Relaxed surfaces of GaRb3Li2Mo4O16 (I-42d)

Miller indices refer to the conventional cell with roughly a = 11.8 Å, c = 11.8 Å. A slab's termination, or an adsorbate's site, needn't be the most stable one. Unless it was free, the lattice is the bulk crystal's, which may come from another functional.

A (110) slab (2 Ga, 4 Li, 8 Mo, 32 O and 6 Rb atoms), relaxed in r2SCAN+U with the first 32 atoms held:
52
Lattice="10.266 0 0 -3.357 9.7017 0 0 0 27.4865" pbc="T T F"
Mo 3.633 8.672 11.332
O 7.491 7.984 11.448
Ga 0 0 11.653
Rb 3.455 4.851 11.653
O 5.095 9.69 11.857
Mo 7.007 6.269 11.973
O 5.896 2.718 12.131
O 0.81 3.689 12.636
O 8.384 5.39 12.608
Rb 0.141 9.039 12.6
Li 0.041 5.454 12.703
O 3.008 7.884 12.737
O 0.782 0.746 13.123
O 5.694 6.301 13.133
Mo 1.328 2.417 13.724
O 8.188 2.42 13.71
O 3.055 2.42 13.776
Mo 6.461 2.417 13.762
O 5.915 0.746 14.363
O 0.561 6.301 14.354
O -2.125 7.884 14.75
Li 5.174 5.454 14.783
O 5.943 3.689 14.851
O 3.251 5.39 14.879
Rb 5.274 9.039 14.886
O 0.763 2.718 15.355
Mo 1.874 6.269 15.513
O -0.038 9.69 15.63
Ga 5.133 0 15.834
Rb -1.678 4.851 15.834
O 2.358 7.984 16.038
Mo -1.5 8.672 16.154
O 2.086 1.834 7.976
Mo 1.711 2.206 9.591
O 1.081 3.824 9.695
O 0.372 1.068 10.241
O 4.059 7.435 10.22
O 3.17 2.074 10.621
O 6.494 5.356 10.616
O 5.703 0.017 10.71
Rb 8.562 3.154 10.701
Li 4.966 1.723 10.761
Li -0.168 1.728 16.733
O 0.571 0.019 16.774
Rb 3.425 3.151 16.781
O 8.312 2.106 16.905
O 1.361 5.355 16.871
O 5.517 1.066 17.241
O -1.076 7.435 17.268
O 6.191 3.831 17.792
Mo 6.836 2.221 17.909
O 7.186 1.858 19.532

A (110) slab (2 Ga, 4 Li, 8 Mo, 32 O and 6 Rb atoms), relaxed in r2SCAN+U with the first 32 atoms held:
52
Lattice="10.266 0 0 -3.357 9.7017 0 0 0 27.4865" pbc="T T F"
Mo 3.633 8.672 10.071
O 7.491 7.984 10.188
Ga 0 0 10.392
Rb 3.455 4.851 10.392
O 5.095 9.69 10.596
Mo 7.007 6.269 10.713
O 5.896 2.718 10.87
O 8.384 5.39 11.347
Rb 0.141 9.039 11.34
O 0.81 3.689 11.375
Li 0.041 5.454 11.443
O 3.008 7.884 11.476
O 0.782 0.746 11.863
O 5.694 6.301 11.872
O 8.188 2.42 12.449
Mo 1.328 2.417 12.463
O 3.055 2.42 12.516
Mo 6.461 2.417 12.502
O 5.915 0.746 13.102
O 0.561 6.301 13.093
Li 5.174 5.454 13.522
O -2.125 7.884 13.489
O 5.943 3.689 13.59
O 3.251 5.39 13.618
Rb 5.274 9.039 13.625
O 0.763 2.718 14.095
Mo 1.874 6.269 14.252
O -0.038 9.69 14.369
Ga 5.133 0 14.573
Rb -1.678 4.851 14.573
O 2.358 7.984 14.777
Mo -1.5 8.672 14.894
O 2.128 1.802 6.736
Mo 1.727 2.185 8.342
O 1.129 3.816 8.429
O 0.358 1.069 8.976
O 4.061 7.434 8.961
O 5.704 0.014 9.445
O 3.163 2.032 9.398
Rb 8.573 3.145 9.44
O 6.496 5.354 9.355
Li 4.968 1.718 9.513
O 0.57 0.013 15.52
Li -0.165 1.717 15.451
Rb 3.44 3.144 15.526
O 8.296 2.032 15.565
O 1.363 5.354 15.609
O 5.491 1.07 15.988
O -1.072 7.435 16.004
O 6.262 3.817 16.533
Mo 6.86 2.185 16.621
O 7.263 1.804 18.227

A (110) slab with H2O added as an adsorbate (2 Ga, 2 H, 4 Li, 8 Mo, 33 O and 6 Rb atoms), relaxed in r2SCAN+U with the first 11 atoms held:
55
Lattice="10.266 0 0 -3.357 9.7017 0 0 0 27.4865" pbc="T T F"
O 2.128 1.802 6.748
Mo 1.727 2.185 8.354
O 1.129 3.816 8.441
O 0.358 1.069 8.988
O 4.061 7.434 8.972
O 3.163 2.032 9.409
O 6.496 5.354 9.367
O 5.704 0.014 9.457
Li 4.968 1.718 9.525
Rb 8.573 3.145 9.452
Mo 3.633 8.672 10.083
Rb 3.449 4.914 10.174
O -2.682 7.996 10.179
Ga -3.343 9.69 10.379
O 5.117 9.655 10.649
Mo 7.078 6.292 10.685
O 5.952 2.655 10.886
O -1.762 5.434 11.267
Rb 0.131 8.949 11.302
O 2.925 7.84 11.443
O 0.97 3.66 11.484
O 0.843 0.697 11.882
Li -0.082 5.124 11.946
O 5.774 6.333 11.867
O 8.269 2.431 12.435
Mo 1.448 2.327 12.528
Mo 6.544 2.366 12.515
O 3.175 2.281 12.622
O 6.021 0.711 13.141
Li 5.115 5.207 13.153
O 0.62 6.188 13.326
O -2.269 7.662 13.474
O 6.017 3.655 13.594
O 3.354 5.335 13.644
Rb 5.357 9.065 13.582
O 0.851 2.638 14.145
O 0.057 9.354 14.194
Mo 2.027 6.214 14.377
Ga 1.823 9.582 14.568
O 2.593 7.922 14.746
Mo -1.47 8.458 14.805
Rb 8.587 4.653 14.907
O 8.331 1.628 15.532
O -2.607 9.628 15.46
Rb 3.604 3.082 15.559
Li -0.006 1.687 15.664
O 1.656 5.351 15.836
O 5.458 0.9 16.035
O -1.069 7.256 15.973
H 0.839 4.031 16.635
Mo 6.972 1.83 16.664
O 6.526 3.512 16.683
O 0.436 3.18 16.918
H 0.192 3.279 17.842
O 7.436 1.337 18.228

A (110) slab with H2O added as an adsorbate (2 Ga, 2 H, 4 Li, 8 Mo, 33 O and 6 Rb atoms), relaxed in r2SCAN+U with the first 11 atoms held:
55
Lattice="10.266 0 0 -3.357 9.7017 0 0 0 27.4865" pbc="T T F"
O 2.128 1.802 6.748
Mo 1.727 2.185 8.354
O 1.129 3.816 8.441
O 0.358 1.069 8.988
O 4.061 7.434 8.972
O 3.163 2.032 9.409
O 6.496 5.354 9.367
O 5.704 0.014 9.457
Li 4.968 1.718 9.525
Rb 8.573 3.145 9.452
Mo 3.633 8.672 10.083
O -2.664 7.973 10.128
Rb 3.601 4.859 10.388
Ga -3.329 9.656 10.352
O 5.131 9.636 10.633
Mo 7.106 6.278 10.683
O 5.894 2.714 10.853
O -1.74 5.379 11.229
Rb 0.136 8.96 11.287
O 2.966 7.869 11.483
O 0.847 3.622 11.582
Li 0.035 5.277 11.645
O 0.868 0.666 11.855
O 5.823 6.318 11.883
O 8.15 2.337 12.478
Mo 6.42 2.379 12.498
Mo 1.397 2.281 12.568
O 3.122 2.352 12.644
O 0.705 6.404 12.952
O 5.802 0.742 13.084
O -2.157 7.652 13.141
Li 5.36 5.478 13.529
O 3.444 5.574 13.524
Rb 5.069 8.833 13.463
O 5.944 3.667 13.588
Mo 2.012 6.378 14.138
O 0.796 2.465 14.217
O -0.15 9.484 14.27
Rb -1.449 4.583 14.503
Ga 4.992 0.002 14.576
Mo -1.624 8.39 14.618
O 2.451 8.073 14.737
O 6.001 5.99 15.328
O -2.989 9.318 15.264
Li -0.244 1.369 15.386
Rb 3.492 3.343 15.476
O 1.489 5.399 15.452
O 8.227 1.803 15.628
O -1.223 7.134 15.72
H 6.141 5.186 15.893
H 6.307 6.732 15.859
O 5.318 1.112 15.969
Mo 6.795 2.04 16.654
O 6.35 3.737 16.662
O 7.131 1.53 18.237

A (110) slab with NH3 added as an adsorbate (2 Ga, 3 H, 4 Li, 8 Mo, 1 N, 32 O and 6 Rb atoms), relaxed in r2SCAN+U with the first 11 atoms held:
56
Lattice="10.266 0 0 -3.357 9.7017 0 0 0 27.4865" pbc="T T F"
O 2.128 1.802 6.748
Mo 1.727 2.185 8.354
O 1.129 3.816 8.441
O 0.358 1.069 8.988
O 4.061 7.434 8.972
O 3.163 2.032 9.409
O 6.496 5.354 9.367
O 5.704 0.014 9.457
Li 4.968 1.718 9.525
Rb 8.573 3.145 9.452
Mo 3.633 8.672 10.083
Rb 3.321 4.954 10.123
O -2.725 7.964 10.298
Ga -3.324 9.691 10.404
O 5.124 9.644 10.635
Mo 6.974 6.258 10.747
O 6.061 2.466 11.047
O 0.683 3.693 11.322
O 8.308 5.341 11.433
O 2.943 7.872 11.475
Rb 0.205 9.099 11.561
O 5.59 6.271 11.838
O 0.886 0.78 11.861
Li -0.21 5.222 11.886
Mo 1.303 2.492 12.448
O 3.014 2.709 12.567
Mo 6.358 2.232 12.772
O 0.574 6.46 12.991
O 8.057 1.885 13.052
Li 4.912 5.109 13.128
O 5.401 0.819 13.371
O -2.44 7.755 13.543
Rb 4.866 8.633 13.46
O 5.957 3.702 13.656
O 3.277 5.626 13.809
O 0.622 2.849 14.024
Mo 1.817 6.512 14.239
O 2.907 0.096 14.473
Li 9.299 1.89 14.717
O 2.28 8.221 14.665
Mo -2.025 8.868 14.82
Ga 4.681 0.094 15.07
O -0.047 0.224 15.064
Rb 8.351 5.231 15.117
Rb 3.092 3.447 15.63
O 1.168 5.764 15.655
O 5.207 1.589 15.981
O 8.089 2.54 15.989
O -1.74 7.911 16.239
Mo 6.529 2.596 16.837
O 5.959 4.239 16.837
N 0.901 8.889 16.941
H -0.062 8.553 17.015
H 1.501 8.084 17.087
H 1.087 9.552 17.686
O 6.686 2.009 18.437

A (110) slab with NH3 added as an adsorbate (2 Ga, 3 H, 4 Li, 8 Mo, 1 N, 32 O and 6 Rb atoms), relaxed in r2SCAN+U with the first 11 atoms held:
56
Lattice="10.266 0 0 -3.357 9.7017 0 0 0 27.4865" pbc="T T F"
O 2.128 1.802 6.748
Mo 1.727 2.185 8.354
O 1.129 3.816 8.441
O 0.358 1.069 8.988
O 4.061 7.434 8.972
O 3.163 2.032 9.409
O 6.496 5.354 9.367
O 5.704 0.014 9.457
Li 4.968 1.718 9.525
Rb 8.573 3.145 9.452
Mo 3.633 8.672 10.083
Rb 3.479 4.901 10.235
O -2.657 7.998 10.16
Ga -3.338 9.682 10.373
O 5.122 9.649 10.641
Mo 7.08 6.302 10.677
O 5.922 2.684 10.869
O -1.786 5.421 11.287
Rb 0.139 9.003 11.331
O 0.895 3.666 11.523
O 2.932 7.857 11.457
Li -0.039 5.236 11.831
O 5.763 6.383 11.841
O 0.819 0.7 11.889
O 8.234 2.392 12.41
Mo 6.509 2.395 12.498
Mo 1.384 2.332 12.561
O 3.112 2.328 12.65
O 5.922 0.766 13.136
Li 5.169 5.306 13.199
O 0.647 6.319 13.192
O -2.261 7.642 13.413
O 6.026 3.713 13.562
O 3.389 5.452 13.615
Rb 5.279 9.067 13.553
O 0.79 2.605 14.19
O -0.026 9.424 14.239
Mo 2.023 6.327 14.295
Ga 1.744 9.666 14.594
Rb -1.563 4.672 14.74
O 2.558 8.032 14.756
Mo -1.534 8.448 14.779
O 8.241 1.736 15.437
O -2.75 9.537 15.436
Rb 3.523 3.215 15.495
Li -0.088 1.61 15.685
O 1.588 5.43 15.696
O -1.108 7.244 15.932
O 5.385 1.024 16.039
Mo 6.915 1.972 16.593
O 6.49 3.654 16.596
N 0.192 2.36 17.618
H 0.323 3.353 17.787
H -0.687 2.107 18.072
O 7.466 1.524 18.154
H 0.915 1.888 18.153

A (110) slab with NH3 added as an adsorbate (2 Ga, 3 H, 4 Li, 8 Mo, 1 N, 32 O and 6 Rb atoms), relaxed in r2SCAN+U with the first 11 atoms held:
56
Lattice="10.266 0 0 -3.357 9.7017 0 0 0 27.4865" pbc="T T F"
O 2.128 1.802 6.748
Mo 1.727 2.185 8.354
O 1.129 3.816 8.441
O 0.358 1.069 8.988
O 4.061 7.434 8.972
O 3.163 2.032 9.409
O 6.496 5.354 9.367
O 5.704 0.014 9.457
Li 4.968 1.718 9.525
Rb 8.573 3.145 9.452
Mo 3.633 8.672 10.083
O -2.623 8.013 10.122
Rb 3.371 4.925 10.17
Ga -3.333 9.677 10.353
Mo 7.123 6.325 10.64
O 5.132 9.636 10.632
O 5.991 2.597 10.9
O -1.722 5.488 11.24
O 2.95 7.835 11.455
O 0.842 3.672 11.595
Rb 0.301 9.164 11.685
O 0.788 0.672 11.894
O 5.916 6.481 11.918
Li -0.105 5.209 12.029
Mo 1.345 2.302 12.576
O 3.069 2.268 12.605
Mo 6.486 2.33 12.573
O 8.223 2.29 12.592
Li 5.147 5.252 13.047
O 5.83 0.728 13.16
O 0.629 6.528 13.167
O 3.325 5.373 13.351
Rb 5.471 9.231 13.542
O 5.921 3.683 13.555
Mo 2.134 6.431 14.091
O 0.824 2.516 14.24
O 2.877 8.05 14.5
O -2.2 8.668 14.783
Ga 5.65 0.057 14.998
O 3.804 0.31 14.996
Rb 3.681 3.302 15.418
O 6.939 1.328 15.46
O 1.713 5.669 15.588
Rb -1.351 5.719 15.755
Mo -1.064 9.413 15.881
Li 0.321 2.3 16.054
O 6.344 3.983 16.595
O 1.586 1.09 16.708
O 9.027 3.023 16.702
Mo 7.317 2.555 16.795
O -0.55 8.19 17.002
N 2.292 9.073 17.003
H 2.968 8.321 17.081
H 1.387 8.685 17.283
H 5.927 0.099 17.667
O 6.906 1.773 18.273

A (110) slab with NH3 added as an adsorbate (2 Ga, 3 H, 4 Li, 8 Mo, 1 N, 32 O and 6 Rb atoms), relaxed in r2SCAN+U with the first 11 atoms held:
56
Lattice="10.266 0 0 -3.357 9.7017 0 0 0 27.4865" pbc="T T F"
O 2.128 1.802 6.748
Mo 1.727 2.185 8.354
O 1.129 3.816 8.441
O 0.358 1.069 8.988
O 4.061 7.434 8.972
O 3.163 2.032 9.409
O 6.496 5.354 9.367
O 5.704 0.014 9.457
Li 4.968 1.718 9.525
Rb 8.573 3.145 9.452
Mo 3.633 8.672 10.083
Rb 3.476 4.896 10.221
O -2.67 7.988 10.159
Ga -3.333 9.678 10.376
O 5.124 9.646 10.634
Mo 7.071 6.293 10.686
O 5.882 2.705 10.88
O -1.796 5.4 11.281
Rb 0.131 8.961 11.308
O 2.943 7.863 11.466
O 0.861 3.644 11.564
Li -0.065 5.219 11.847
O 5.739 6.352 11.835
O 0.842 0.686 11.886
O 8.183 2.358 12.427
Mo 6.459 2.389 12.509
Mo 1.374 2.314 12.592
O 3.101 2.358 12.693
O 5.851 0.759 13.123
Li 5.14 5.282 13.192
O 0.642 6.328 13.16
O -2.283 7.603 13.313
Rb 5.176 8.996 13.532
O 5.998 3.7 13.592
O 3.391 5.502 13.668
O 0.759 2.551 14.221
O -0.108 9.421 14.211
Mo 1.983 6.342 14.304
Ga 1.654 9.682 14.581
Mo -1.603 8.404 14.702
Rb -1.559 4.593 14.781
O 2.475 8.053 14.781
O 8.179 1.682 15.444
O -2.856 9.447 15.36
Rb 3.492 3.267 15.546
Li -0.149 1.507 15.665
O 1.519 5.427 15.683
O -1.172 7.197 15.853
O 5.295 1.045 16.021
Mo 6.856 1.925 16.601
O 6.478 3.616 16.652
N 0.138 1.966 17.681
H 0.819 1.341 18.1
H 9.502 1.697 18.078
H 0.335 2.89 18.054
O 7.382 1.408 18.15

A (110) slab with NH3 added as an adsorbate (2 Ga, 3 H, 4 Li, 8 Mo, 1 N, 32 O and 6 Rb atoms), relaxed in r2SCAN+U with the first 11 atoms held:
56
Lattice="10.266 0 0 -3.357 9.7017 0 0 0 27.4865" pbc="T T F"
O 2.128 1.802 6.748
Mo 1.727 2.185 8.354
O 1.129 3.816 8.441
O 0.358 1.069 8.988
O 4.061 7.434 8.972
O 3.163 2.032 9.409
O 6.496 5.354 9.367
O 5.704 0.014 9.457
Li 4.968 1.718 9.525
Rb 8.573 3.145 9.452
Mo 3.633 8.672 10.083
Rb 3.32 4.956 10.094
O -2.735 7.967 10.306
Ga -3.324 9.699 10.414
O 5.122 9.646 10.639
Mo 6.954 6.263 10.752
O 6.037 2.487 11.027
O 0.672 3.716 11.313
O 8.277 5.346 11.462
O 2.933 7.878 11.474
Rb 0.201 9.124 11.54
O 5.555 6.278 11.824
O 0.897 0.809 11.853
Li -0.223 5.243 11.87
Mo 1.303 2.525 12.441
O 3.011 2.772 12.566
Mo 6.349 2.266 12.751
O 8.051 1.927 13.012
O 0.545 6.488 12.981
Li 4.84 5.107 13.097
O 5.403 0.853 13.37
O -2.486 7.804 13.506
Rb 4.827 8.647 13.497
O 5.942 3.737 13.629
O 3.249 5.684 13.838
O 0.608 2.877 14.011
Mo 1.769 6.547 14.247
O 2.869 0.138 14.44
Li 9.269 1.922 14.689
O 2.208 8.259 14.681
Mo -2.063 8.907 14.789
Rb 8.282 5.262 15.029
Ga 4.634 0.15 15.055
O -0.087 0.256 15.053
O 1.111 5.783 15.649
Rb 3.036 3.49 15.679
O 8.022 2.576 15.934
O 5.138 1.636 15.992
O -1.775 7.933 16.194
Mo 6.478 2.655 16.807
O 5.907 4.298 16.783
N 0.832 8.948 16.944
H -0.113 8.553 16.989
H 1.474 8.184 17.13
H 0.949 9.634 17.683
O 6.663 2.109 18.418

A (110) slab (2 Ga, 4 Li, 8 Mo, 32 O and 6 Rb atoms), relaxed in r2SCAN+U with the first 11 atoms held:
52
Lattice="10.266 0 0 -3.357 9.7017 0 0 0 27.4865" pbc="T T F"
O 2.128 1.802 6.748
Mo 1.727 2.185 8.354
O 1.129 3.816 8.441
O 0.358 1.069 8.988
O 4.061 7.434 8.972
O 3.163 2.032 9.409
O 6.496 5.354 9.367
O 5.704 0.014 9.457
Li 4.968 1.718 9.525
Rb 8.573 3.145 9.452
Mo 3.633 8.672 10.083
Rb 3.438 4.911 10.169
O -2.707 7.972 10.169
Ga -3.329 9.679 10.387
Mo 7.041 6.275 10.708
O 5.125 9.635 10.655
O 5.923 2.697 10.881
Rb 0.109 8.842 11.202
O -1.83 5.365 11.284
O 0.857 3.629 11.537
O 2.936 7.85 11.456
O 5.68 6.286 11.832
O 0.921 0.691 11.856
Li -0.136 5.145 11.908
O 8.19 2.322 12.493
Mo 6.464 2.366 12.522
Mo 1.407 2.326 12.578
O 3.125 2.458 12.709
O 5.825 0.731 13.091
O 0.606 6.327 13.119
O -2.344 7.578 13.149
Li 5.031 5.179 13.15
Rb 4.961 8.73 13.527
O 5.983 3.667 13.608
O 3.36 5.6 13.784
O -0.224 9.463 14.056
O 0.741 2.553 14.196
Mo 1.876 6.372 14.34
Ga 4.874 0.034 14.523
Mo -1.702 8.419 14.533
O 2.294 8.096 14.823
Rb 8.597 4.59 14.943
O -3.002 9.423 15.168
Li -0.362 1.411 15.276
O 8.099 1.694 15.593
Rb 3.433 3.389 15.703
O 1.366 5.434 15.687
O -1.246 7.249 15.707
O 5.131 1.126 15.934
Mo 6.682 1.92 16.661
O 6.336 3.618 16.752
O 7.006 1.314 18.216
